Relaxed surfaces of CsTi3Bi3Pb2 (P-3m1)

Miller indices refer to the conventional cell with roughly a = 5.8 Å, c = 9.3 Å. A slab's termination, or an adsorbate's site, needn't be the most stable one. Unless it was free, the lattice is the bulk crystal's, which may come from another functional.

A (0001) slab (12 Bi, 4 Cs, 8 Pb and 12 Ti atoms, net moment 9.5 μB), relaxed in r2SCAN+rVV10:
36
Lattice="5.7482 0 0 0 9.9561 0 0 0 35.7078" pbc="T T F"
Cs 0 9.95 8.629
Pb 0 6.567 10.404
Pb 2.874 1.733 10.453
Bi 0 3.354 10.563
Bi 2.874 8.243 10.576
Bi 0 -0.001 13.022
Ti 2.874 0 13.003
Ti 1.435 2.489 13.022
Ti 4.313 2.489 13.022
Ti 0 4.975 13.027
Bi 2.874 4.974 13.028
Ti 1.433 7.461 13.01
Ti 4.315 7.461 13.01
Bi 2.874 1.654 15.472
Bi 0 6.641 15.475
Pb 0 3.317 15.608
Pb 2.874 8.295 15.59
Cs 2.874 4.98 17.854
Cs 0 9.954 17.854
Pb 2.874 1.661 20.099
Pb 0 6.639 20.118
Bi 0 3.324 20.235
Bi 2.874 8.293 20.233
Bi 0 0.004 22.679
Ti 2.874 0.003 22.681
Ti 1.439 2.489 22.686
Ti 4.309 2.489 22.686
Ti 0 4.978 22.705
Bi 2.874 4.979 22.686
Ti 1.441 7.473 22.698
Ti 4.307 7.473 22.698
Bi 2.874 1.624 25.144
Bi 0 6.691 25.132
Pb 0 3.245 25.255
Pb 2.874 8.367 25.304
Cs 2.874 4.985 27.079

A (10-11) slab (18 Bi, 6 Cs, 12 Pb and 18 Ti atoms, net moment 18.2 μB), relaxed in r2SCAN+rVV10:
54
Lattice="5.7482 0 0 0 21.7414 0 0 0 29.6563" pbc="T T F"
Bi 0 4.569 8.21
Ti 2.874 4.321 8.334
Bi 2.874 1.495 8.482
Bi 0 12.457 8.533
Pb 2.874 11.432 9.814
Pb 0 0.602 9.896
Cs 0 8.643 10.281
Cs 2.874 19.553 10.32
Ti 1.434 3.265 10.384
Ti 4.314 3.265 10.384
Ti 1.403 13.999 10.459
Ti 4.345 13.999 10.459
Pb 0 16.581 10.616
Pb 2.874 5.908 10.799
Bi 2.874 15.924 12.101
Bi 0 5.026 12.31
Ti 0 2.064 12.637
Bi 2.874 2.097 12.602
Ti 2.874 12.913 12.648
Bi 0 12.913 12.709
Bi 2.874 9.991 12.913
Bi 0 20.857 12.882
Pb 0 9.074 14.34
Pb 2.874 19.947 14.371
Ti 1.448 0.89 14.787
Ti 4.3 0.89 14.787
Cs 2.874 6.311 14.828
Cs 0 17.182 14.828
Ti 1.448 11.733 14.869
Ti 4.3 11.733 14.869
Pb 0 3.549 15.316
Pb 2.874 14.418 15.285
Bi 2.874 2.632 16.743
Bi 0 13.507 16.774
Bi 0 21.451 16.947
Ti 0 10.559 17.019
Ti 2.874 21.452 17.008
Bi 2.874 10.526 17.054
Bi 0 7.597 17.346
Bi 2.874 18.44 17.555
Pb 2.874 6.715 18.857
Pb 0 17.784 19.041
Ti 1.403 20.366 19.197
Ti 4.345 20.366 19.197
Ti 1.434 9.358 19.273
Ti 4.314 9.358 19.273
Cs 2.874 14.811 19.336
Cs 0 3.98 19.375
Pb 2.874 1.191 19.842
Pb 0 12.021 19.761
Bi 0 0.166 21.124
Bi 2.874 11.128 21.174
Ti 2.874 8.302 21.323
Bi 0 8.054 21.446

A (01-11) slab (18 Bi, 6 Cs, 12 Pb and 18 Ti atoms, net moment 18.9 μB), relaxed in r2SCAN+rVV10:
54
Lattice="5.7482 0 0 0 21.7414 0 0 0 29.6563" pbc="T T F"
Bi 0 4.15 8.148
Ti 2.874 4.191 8.393
Pb 2.874 7.146 8.391
Pb 0 17.92 8.528
Bi 2.874 18.67 9.89
Bi 0 7.869 9.979
Cs 0 0.021 10.26
Cs 2.874 10.826 10.303
Ti 1.433 5.306 10.403
Ti 4.315 5.306 10.403
Ti 1.409 16.209 10.517
Ti 4.339 16.209 10.517
Bi 0 13.748 10.575
Bi 2.874 2.75 10.839
Pb 2.874 14.261 12.291
Pb 0 3.472 12.394
Bi 2.874 6.52 12.595
Ti 0 6.526 12.653
Bi 0 17.426 12.694
Ti 2.874 17.379 12.664
Pb 0 9.581 12.841
Pb 2.874 20.421 12.825
Bi 2.874 10.285 14.394
Bi 0 21.156 14.378
Cs 2.874 2.28 14.828
Ti 1.448 7.7 14.796
Ti 4.3 7.7 14.796
Cs 0 13.15 14.828
Ti 1.448 18.601 14.86
Ti 4.3 18.601 14.86
Bi 0 5.144 15.278
Bi 2.874 16.016 15.262
Pb 2.874 5.88 16.831
Pb 0 16.719 16.815
Bi 0 8.875 16.963
Ti 2.874 8.922 16.992
Ti 0 19.775 17.003
Bi 2.874 19.78 17.062
Pb 0 1.088 17.262
Pb 2.874 12.04 17.365
Bi 2.874 1.81 18.817
Ti 1.409 10.092 19.139
Ti 4.339 10.092 19.139
Bi 0 12.553 19.081
Ti 1.433 20.994 19.254
Ti 4.315 20.994 19.254
Cs 0 4.538 19.396
Cs 2.874 15.475 19.353
Bi 0 18.432 19.677
Bi 2.874 7.63 19.766
Pb 0 8.381 21.128
Ti 2.874 0.369 21.263
Pb 2.874 19.154 21.265
Bi 0 0.409 21.508

A (10-11) slab (9 Bi, 3 Cs, 6 Pb and 9 Ti atoms, net moment 8.9 μB), relaxed in r2SCAN+rVV10 with the first 12 atoms held:
27
Lattice="5.7482 0 0 2.8741 10.8707 0 0 0 29.3065" pbc="T T F"
Bi 5.748 4.961 12.266
Bi 2.874 2.016 12.615
Ti 5.748 2.016 12.615
Bi 2.874 9.942 12.965
Pb 5.748 9.07 14.383
Ti 1.437 0.876 14.828
Ti 4.311 0.876 14.828
Cs 2.874 6.311 14.828
Pb 5.748 3.552 15.274
Bi 2.874 2.681 16.691
Bi 2.874 10.607 17.041
Ti 5.748 10.607 17.041
Bi 5.748 4.435 8.19
Ti 2.874 4.183 8.31
Bi 2.874 1.361 8.494
Pb 5.748 0.478 9.926
Cs 5.748 8.558 10.308
Ti 1.436 3.155 10.373
Ti 4.312 3.155 10.373
Pb 2.874 5.809 10.752
Bi 5.748 7.604 17.581
Pb 2.874 6.934 19.056
Cs 5.748 3.953 19.286
Ti 4.285 9.512 19.259
Ti 7.211 9.512 19.259
Pb 2.874 1.223 19.853
Bi 5.748 0.21 21.162

A (11-22) slab (15 Bi, 5 Cs, 10 Pb and 15 Ti atoms, net moment 4.7 μB), relaxed in r2SCAN+rVV10 with the first 15 atoms held:
45
Lattice="9.9561 0 0 0 11.2442 0 0 0 28.9017" pbc="T T F"
Pb 1.659 8.769 13.13
Ti 2.489 0.48 13.216
Ti 7.467 0.48 13.216
Bi 6.637 3.327 13.237
Bi 8.297 8.877 13.195
Pb 3.319 3.434 13.301
Cs 0 5.367 14.451
Ti 0 10.989 14.451
Bi 4.978 10.989 14.451
Pb 6.637 7.3 15.6
Bi 1.659 1.857 15.707
Bi 3.319 7.408 15.665
Ti 2.489 10.255 15.686
Ti 7.467 10.255 15.686
Pb 8.297 1.965 15.771
Bi 8.552 0.531 8.181
Pb 1.811 0.572 8.234
Ti 7.623 3.148 8.562
Bi 4.99 2.746 9.517
Ti 0.102 2.621 9.598
Cs 0.055 8.273 9.556
Pb 6.689 10.246 10.612
Ti 7.503 1.914 10.737
Ti 2.502 2.032 10.715
Bi 1.626 4.765 10.667
Bi 3.306 10.385 10.701
Pb 8.395 4.887 10.763
Cs 4.976 6.76 11.859
Bi 0.014 1.197 12.026
Ti 4.978 1.221 11.954
Bi 0.014 9.51 16.856
Ti 4.964 9.512 16.944
Cs 5.057 3.957 17.034
Ti 7.499 8.734 18.121
Bi 6.694 0.351 18.193
Pb 1.811 5.942 18.214
Bi 8.526 5.851 18.211
Ti 2.494 8.775 18.221
Pb 3.316 0.487 18.291
Ti 0.106 8.105 19.293
Cs 0.066 2.446 19.353
Bi 4.99 8.029 19.403
Ti 7.623 7.518 20.297
Bi 1.611 10.133 20.598
Pb 8.404 10.294 20.718

A (0001) slab (6 Bi, 2 Cs, 4 Pb and 6 Ti atoms, net moment 2.8 μB), relaxed in r2SCAN+rVV10 with the first 9 atoms held:
18
Lattice="5.7482 0 0 -2.8741 4.9781 0 0 0 33.4591" pbc="T T F"
Bi 0 0 13.022
Ti 2.874 0 13.022
Ti -1.437 2.489 13.022
Ti 1.437 2.489 13.022
Bi 2.874 1.659 15.48
Pb 0 3.319 15.605
Cs 0 0 17.854
Pb 2.874 1.659 20.103
Bi 0 3.319 20.228
Cs 0 0 8.716
Pb 2.874 1.659 10.496
Bi 0 3.319 10.604
Bi 0 0 22.711
Ti 2.874 0 22.678
Ti -1.437 2.489 22.678
Ti 1.437 2.489 22.678
Bi 2.874 1.659 25.13
Pb 0 3.319 25.311

A (30-32) slab (21 Bi, 7 Cs, 14 Pb and 21 Ti atoms, net moment 20 μB), relaxed in r2SCAN+rVV10 with the first 24 atoms held:
63
Lattice="5.7482 0 0 0 30.6536 0 0 0 28.9621" pbc="T T F"
Bi 0 0.09 12.898
Pb 0 10.189 12.857
Ti 1.437 12.902 12.912
Ti 4.311 12.902 12.912
Bi 2.874 25.713 12.925
Pb 2.874 15.614 12.966
Cs 2.874 7.523 13.696
Bi 0 22.85 13.696
Ti 2.874 22.85 13.696
Pb 2.874 30.086 14.427
Ti 1.437 2.145 14.481
Ti 4.311 2.145 14.481
Pb 0 4.857 14.535
Bi 0 14.956 14.495
Bi 2.874 19.987 14.468
Ti 0 12.093 15.266
Bi 2.874 12.093 15.266
Cs 0 27.42 15.266
Bi 0 9.23 16.037
Pb 0 19.329 15.996
Bi 2.874 4.2 16.064
Ti 1.437 22.042 16.05
Ti 4.311 22.042 16.05
Pb 2.874 24.754 16.105
Bi 2.874 1.941 8.128
Bi 2.874 24.549 8.973
Ti 0 24.336 9.14
Pb 0 1.101 9.56
Pb 2.874 6.385 9.679
Ti 1.465 3.746 9.814
Ti 4.283 3.746 9.814
Bi 0 21.569 9.763
Bi 0 13.82 10.55
Cs 2.874 29.052 10.46
Ti 2.874 13.655 10.742
Bi 0 5.885 11.169
Bi 2.874 10.865 11.275
Pb 2.874 20.902 11.283
Ti 1.422 23.635 11.327
Ti 4.326 23.635 11.327
Pb 0 26.313 11.328
Cs 0 18.185 12.016
Ti 0 2.961 12.14
Bi 2.874 2.98 12.163
Bi 0 1.318 16.805
Ti 2.874 1.328 16.838
Cs 2.874 16.616 16.927
Ti 1.459 11.29 17.58
Ti 4.289 11.29 17.58
Bi 0 24.073 17.65
Pb 2.874 8.716 17.682
Bi 2.874 29.08 17.826
Pb 0 13.937 17.869
Ti 0 21.284 18.204
Cs 0 5.853 18.433
Bi 2.874 21.129 18.44
Ti 1.403 0.572 19.167
Ti 4.345 0.572 19.167
Bi 2.874 13.057 19.308
Pb 2.874 3.208 19.411
Pb 0 28.646 19.422
Cs 2.874 25.688 19.818
Bi 0 2.386 20.848

A (30-34) slab (24 Bi, 8 Cs, 16 Pb and 24 Ti atoms, net moment 22.6 μB), relaxed in r2SCAN+rVV10 with the first 29 atoms held:
72
Lattice="5.7482 0 0 0 35.1712 0 0 0 30.1052" pbc="T T F"
Ti 1.437 24.142 13.001
Ti 4.311 24.142 13.001
Pb 2.874 32.328 13.59
Bi 2.874 8.984 13.661
Bi 0 11.949 13.685
Ti 2.874 11.949 13.685
Bi 2.874 14.914 13.708
Cs 0 29.535 13.685
Pb 2.874 26.741 13.779
Ti 1.437 34.927 14.369
Ti 4.311 34.927 14.369
Pb 0 7.941 14.958
Bi 0 19.768 15.029
Pb 0 2.355 15.147
Cs 2.874 5.148 15.053
Ti 0 22.733 15.053
Bi 2.874 22.733 15.053
Bi 0 25.698 15.076
Ti 1.437 10.54 15.736
Ti 4.311 10.54 15.736
Pb 2.874 18.725 16.326
Bi 2.874 1.312 16.444
Cs 0 15.932 16.42
Bi 2.874 30.552 16.397
Bi 0 33.518 16.42
Ti 2.874 33.518 16.42
Pb 2.874 13.139 16.515
Ti 1.437 21.324 17.104
Ti 4.311 21.324 17.104
Bi 2.874 1.044 8.224
Bi 0 4.136 8.245
Ti 2.874 3.883 8.33
Bi 0 11.831 9.512
Pb 0 35.141 9.488
Bi 2.874 14.925 9.603
Ti 0 14.659 9.69
Ti 1.437 2.62 10.268
Ti 4.311 2.62 10.268
Cs 0 7.958 10.844
Pb 2.874 10.767 10.815
Bi 2.874 22.659 10.862
Pb 2.874 5.188 10.974
Bi 0 25.694 10.996
Ti 2.874 25.478 11.121
Ti 1.439 13.366 11.603
Ti 4.309 13.366 11.603
Cs 2.874 18.755 12.132
Pb 0 21.57 12.177
Bi 0 33.396 12.248
Bi 2.874 1.183 12.324
Pb 0 15.952 12.32
Ti 0 1.169 12.352
Bi 0 4.149 12.379
Bi 2.874 9.051 17.713
Pb 0 29.587 17.741
Bi 0 5.975 17.844
Ti 0 9.065 17.785
Cs 2.874 26.61 17.788
Bi 0 12.007 17.859
Pb 0 23.811 18.061
Ti 1.358 32.094 18.417
Ti 4.39 32.094 18.417
Cs 0 2.17 19.178
Pb 2.874 5.086 19.234
Bi 2.874 22.564 19.222
Pb 2.874 34.59 19.349
Ti 1.476 7.615 19.753
Ti 4.272 7.615 19.753
Cs 2.874 12.44 20.42
Bi 0 33.433 20.511
Pb 0 9.963 20.858
Bi 2.874 8.724 21.965

A (01-11) slab (9 Bi, 3 Cs, 6 Pb and 9 Ti atoms, net moment 9.2 μB), relaxed in r2SCAN+rVV10 with the first 12 atoms held:
27
Lattice="5.7482 0 0 -2.8741 10.8707 0 0 0 29.3641" pbc="T T F"
Pb 0 3.519 12.323
Ti 0 6.575 12.615
Bi 2.874 6.575 12.615
Pb 0 9.631 12.908
Bi 2.874 10.28 14.44
Cs 2.874 2.28 14.828
Ti -1.437 7.715 14.828
Ti 1.437 7.715 14.828
Bi 0 5.15 15.216
Pb 2.874 5.798 16.749
Bi 0 8.855 17.041
Ti 2.874 8.855 17.041
Bi 0 4.303 8.114
Ti 2.874 4.33 8.355
Pb 2.874 7.282 8.402
Bi 0 7.988 10.001
Cs 0 0.068 10.288
Ti 1.436 5.411 10.386
Ti 4.312 5.411 10.386
Bi 2.874 2.841 10.771
Pb 0 1.107 17.41
Bi 2.874 1.629 19.113
Ti -1.415 10.041 19.213
Ti 1.415 10.041 19.213
Cs 0 4.572 19.297
Bi 2.874 7.571 19.8
Pb 0 8.308 21.181

A (21-33) slab (21 Bi, 7 Cs, 14 Pb and 21 Ti atoms, net moment 11.6 μB), relaxed in r2SCAN+rVV10 with the first 27 atoms held:
63
Lattice="11.2442 0 0 -1.4693 15.1371 0 0 0 29.2631" pbc="T T F"
Ti 1.949 3.463 12.252
Bi 1.214 11.032 12.252
Pb 4.904 2.659 12.471
Bi 3.327 14.511 12.95
Ti 1.214 6.121 13.064
Cs 6.836 6.121 13.064
Ti 0.48 13.689 13.064
Bi 8.877 12.867 13.178
Pb 8.769 9.582 13.657
Bi 1.214 1.209 13.876
Ti 0.48 8.778 13.876
Pb 3.434 7.973 14.096
Bi 3.327 4.689 14.574
Ti 0.48 3.866 14.689
Ti -0.255 11.435 14.689
Cs 5.367 11.435 14.689
Bi 8.877 3.044 14.803
Pb 7.3 14.897 15.281
Bi -0.255 6.524 15.501
Ti -0.99 14.092 15.501
Pb 1.965 13.288 15.721
Bi 1.857 10.003 16.199
Cs 5.367 1.612 16.313
Ti 10.989 1.612 16.313
Ti 10.255 9.181 16.313
Bi 7.408 8.359 16.428
Pb 7.3 5.074 16.906
Bi 0.621 11.884 8.25
Ti 3.244 12.858 8.465
Pb 0.631 8.697 8.82
Bi 4.294 0.47 9.052
Cs 8.33 10.603 9.837
Bi 0.582 2.221 9.895
Ti 2.682 10.589 9.888
Ti 3.311 2.987 9.98
Pb -1.004 14.069 10.393
Bi 2.758 5.715 10.646
Ti 1.952 13.301 10.618
Pb 4.936 12.381 10.779
Bi 4.797 9.224 11.207
Cs 8.237 0.766 11.347
Ti 2.687 0.819 11.427
Ti 2.069 8.392 11.392
Bi 10.423 7.598 11.497
Pb 10.258 4.249 11.986
Bi 9.511 11.806 17.053
Ti 10.143 4.294 17.2
Pb 1.863 3.494 17.444
Bi 1.846 0.125 17.851
Ti 9.497 6.941 17.863
Ti 8.778 14.453 17.872
Cs 3.823 6.932 17.954
Bi 5.852 13.478 18.152
Pb 5.914 10.321 18.602
Bi 9.436 2.014 18.71
Ti 8.779 9.642 18.734
Pb 0.446 8.74 19.047
Bi 0.101 5.52 19.487
Cs 2.424 12.141 19.531
Ti 8.094 12.103 19.466
Ti 7.535 14.68 20.062
Pb -0.95 13.929 20.608
Bi 10.093 10.787 21.012

A (30-32) slab (21 Bi, 7 Cs, 14 Pb and 21 Ti atoms, net moment 22 μB), relaxed in r2SCAN+rVV10 with the first 27 atoms held:
63
Lattice="5.7482 0 0 0 30.6536 0 0 0 29.7333" pbc="T T F"
Ti 0 2.953 12.898
Bi 2.874 2.953 12.898
Cs 0 18.28 12.898
Pb 0 10.189 13.629
Bi 0 0.09 13.669
Ti 1.437 12.902 13.683
Ti 4.311 12.902 13.683
Pb 2.874 15.614 13.737
Bi 2.874 25.713 13.696
Cs 2.874 7.523 14.468
Bi 0 22.85 14.468
Ti 2.874 22.85 14.468
Bi 2.874 19.987 15.239
Pb 2.874 30.086 15.198
Ti 1.437 2.145 15.252
Ti 4.311 2.145 15.252
Pb 0 4.857 15.307
Bi 0 14.956 15.266
Ti 0 12.093 16.037
Bi 2.874 12.093 16.037
Cs 0 27.42 16.037
Bi 2.874 4.2 16.835
Bi 0 9.23 16.808
Pb 0 19.329 16.767
Ti 1.437 22.042 16.822
Ti 4.311 22.042 16.822
Pb 2.874 24.754 16.876
Bi 0 4.713 8.168
Ti 2.874 4.466 8.326
Bi 2.874 1.704 8.923
Bi 2.874 24.586 9.712
Cs 0 9.131 9.901
Ti 0 24.405 9.887
Bi 0 21.635 10.444
Pb 0 1.041 10.468
Ti 1.437 3.759 10.516
Ti 4.311 3.759 10.516
Pb 2.874 6.43 10.498
Cs 2.874 28.975 11.231
Bi 0 13.827 11.297
Ti 2.874 13.679 11.517
Bi 2.874 10.883 12.041
Pb 2.874 20.972 12.008
Bi 0 5.815 12.136
Ti 1.433 23.674 12.074
Ti 4.315 23.674 12.074
Pb 0 26.356 12.071
Bi 0 1.308 17.562
Ti 2.874 1.345 17.586
Cs 2.874 16.517 17.662
Pb 2.874 8.696 18.429
Ti 1.462 11.275 18.351
Ti 4.287 11.275 18.351
Bi 0 23.919 18.413
Bi 2.874 29.084 18.543
Pb 0 13.914 18.662
Cs 0 5.852 19.193
Ti 1.41 0.555 19.927
Ti 4.338 0.555 19.927
Pb 0 28.573 20.02
Bi 2.874 13.035 20.086
Pb 2.874 3.2 20.158
Bi 0 2.384 21.581

A (21-32) slab (21 Bi, 7 Cs, 14 Pb and 21 Ti atoms, net moment 11 μB), relaxed in r2SCAN+rVV10 with the first 27 atoms held:
63
Lattice="11.2442 0 0 5.877 14.0268 0 0 0 29.837" pbc="T T F"
Bi 3.51 6.774 12.266
Pb 12.25 13.712 12.342
Ti 4.153 1.793 12.573
Cs 9.775 1.793 12.573
Bi 7.091 8.807 12.573
Pb 1.933 3.901 12.805
Bi 10.673 10.84 12.881
Ti 4.887 4.43 13.45
Ti 7.826 11.443 13.45
Bi 16.223 12.047 14.019
Pb 7.842 4.959 14.095
Bi 2.684 0.053 14.327
Ti 5.622 7.067 14.327
Cs 11.244 7.067 14.327
Bi 6.265 2.086 14.634
Pb 14.646 9.175 14.558
Ti 3.418 2.69 15.203
Ti 6.357 9.703 15.203
Bi 11.816 3.294 15.773
Pb 9.312 10.232 15.848
Bi 4.153 5.327 16.08
Ti 7.091 12.34 16.08
Cs 12.713 12.34 16.08
Pb 10.238 0.421 16.311
Bi 7.734 7.36 16.387
Ti 1.949 0.95 16.956
Ti 4.887 7.963 16.956
Ti 9.132 9.721 8.542
Bi 6.353 10.114 8.715
Bi 10.177 12.293 9.082
Cs 12.787 5.229 9.214
Pb 4.973 7.277 9.33
Ti 7.778 7.901 10.023
Ti 4.774 0.87 10.121
Bi 2.025 1.476 10.477
Pb 10.72 8.325 10.529
Bi 5.635 3.511 10.8
Cs 14.062 10.546 10.751
Ti 8.55 10.564 10.834
Bi 9.153 5.597 10.99
Pb 6.3 12.625 11.047
Ti 6.412 6.147 11.625
Ti 9.302 13.221 11.671
Pb 4.881 1.511 17.701
Bi 13.251 8.549 17.661
Bi 5.595 10.6 17.756
Ti 2.691 3.623 17.916
Cs 8.351 3.522 17.989
Bi 9.131 12.595 18.193
Pb 11.822 5.58 18.255
Ti 3.46 6.226 18.663
Ti 6.286 13.244 18.668
Pb 6.374 6.762 19.43
Bi 14.555 13.713 19.409
Bi 1.187 1.872 19.581
Cs 9.763 8.835 19.602
Ti 4.204 8.93 19.592
Pb 13.197 10.9 19.9
Bi 4.671 4.015 19.957
Ti 4.829 11.38 20.368
Ti 16.839 13.906 21.045
Pb 7.751 11.942 21.179
Bi 6.208 9.211 21.609

A (12-33) slab (21 Bi, 7 Cs, 14 Pb and 21 Ti atoms, net moment 10.9 μB), relaxed in r2SCAN+rVV10 with the first 24 atoms held:
63
Lattice="11.2442 0 0 1.4693 15.1371 0 0 0 29.3265" pbc="T T F"
Bi 3.51 1.842 12.408
Pb 4.871 13.715 13.013
Cs 1.469 5.314 13.064
Ti 7.091 5.314 13.064
Pb 10.781 12.05 13.115
Ti 7.826 12.883 13.064
Bi 10.673 8.787 13.72
Bi 7.091 0.403 13.876
Ti 7.826 7.972 13.876
Bi 4.979 7.157 14.033
Pb 4.871 3.893 14.638
Pb 10.781 2.228 14.74
Ti 7.826 3.06 14.689
Cs 2.939 10.629 14.689
Ti 8.561 10.629 14.689
Bi 12.142 14.101 15.345
Bi 8.561 5.718 15.501
Ti 9.295 13.286 15.501
Bi 6.448 12.471 15.657
Cs 2.939 0.806 16.313
Ti 8.561 0.806 16.313
Ti 9.295 8.375 16.313
Pb 6.34 9.207 16.262
Pb 1.006 7.542 16.364
Pb 7.936 11.179 8.272
Ti 5.166 12.047 8.523
Bi 7.728 8.074 8.878
Bi 5.638 14.794 8.971
Pb 7.797 1.505 9.813
Ti 5.711 9.788 9.899
Cs 11.299 9.786 9.867
Ti 4.933 2.195 9.997
Bi 9.239 13.315 10.506
Bi 5.631 4.894 10.612
Bi 3.476 11.491 10.721
Ti 6.38 12.499 10.666
Pb 3.538 8.285 11.252
Cs 1.59 15.083 11.296
Ti 5.616 0.05 11.423
Pb 9.305 6.747 11.437
Ti 6.353 7.576 11.354
Bi 9.2 3.434 12.084
Ti 6.361 2.672 12.288
Bi 7.096 10.212 12.297
Bi 10.002 11.027 17.066
Ti 9.407 3.485 17.155
Bi 0.887 4.38 17.215
Bi 6.505 2.661 17.32
Ti 10.024 6.133 17.884
Ti 10.729 13.672 17.929
Pb 7.815 14.478 17.945
Cs 4.41 6.155 17.969
Pb 2.468 12.753 18.121
Bi 10.106 1.214 18.716
Ti 10.803 8.851 18.716
Bi 2.32 9.597 18.696
Bi 8.029 7.903 19.032
Pb 8.007 4.577 19.504
Cs 5.86 11.348 19.514
Ti 11.436 11.319 19.485
Ti 11.986 13.909 20.155
Bi 9.361 13.071 20.646
Pb 9.372 9.943 21.123

A (03-32) slab (21 Bi, 7 Cs, 14 Pb and 21 Ti atoms, net moment 20.2 μB), relaxed in r2SCAN+rVV10 with the first 24 atoms held:
63
Lattice="5.7482 0 0 0 30.6536 0 0 0 29.0437" pbc="T T F"
Pb 0 9.169 12.898
Bi 0 29.486 12.939
Pb 2.874 13.962 13.007
Bi 2.874 24.298 12.966
Ti 1.437 26.892 12.952
Ti 4.311 26.892 12.952
Cs 2.874 1.617 13.737
Bi 0 16.944 13.737
Ti 2.874 16.944 13.737
Bi 0 4.401 14.535
Ti 1.437 6.995 14.522
Ti 4.311 6.995 14.522
Bi 2.874 9.589 14.508
Pb 2.874 19.926 14.468
Pb 0 24.718 14.576
Cs 0 12.374 15.307
Ti 0 27.7 15.307
Bi 2.874 27.7 15.307
Pb 0 0.029 16.037
Pb 2.874 4.822 16.146
Bi 2.874 15.158 16.105
Ti 1.437 17.752 16.091
Ti 4.311 17.752 16.091
Bi 0 20.346 16.078
Pb 2.874 7.32 8.16
Bi 2.874 15.364 8.983
Ti 0 15.392 9.225
Bi 0 7.862 9.626
Bi 2.874 2.871 9.662
Pb 0 18.315 9.754
Ti 1.464 5.334 9.879
Ti 4.284 5.334 9.879
Cs 2.874 10.796 10.536
Bi 0 26.111 10.544
Ti 2.874 26.123 10.778
Pb 2.874 29.05 11.236
Pb 0 3.086 11.309
Bi 0 13.537 11.38
Ti 1.422 16.136 11.382
Ti 4.326 16.136 11.382
Bi 2.874 18.76 11.401
Cs 0 21.64 12.055
Ti 0 6.181 12.181
Bi 2.874 6.204 12.191
Bi 0 7.776 16.864
Ti 2.874 7.802 16.874
Cs 2.874 23.109 16.916
Ti 1.461 28.545 17.613
Ti 4.287 28.545 17.613
Pb 2.874 10.809 17.684
Pb 0 15.655 17.727
Bi 2.874 0.335 17.885
Bi 0 26.012 17.86
Ti 0 18.535 18.253
Cs 0 3.193 18.455
Bi 2.874 18.53 18.53
Ti 1.41 8.637 19.184
Ti 4.339 8.637 19.184
Bi 2.874 6.116 19.43
Pb 2.874 26.578 19.36
Bi 0 11.087 19.472
Cs 2.874 13.947 19.845
Pb 0 6.649 20.911
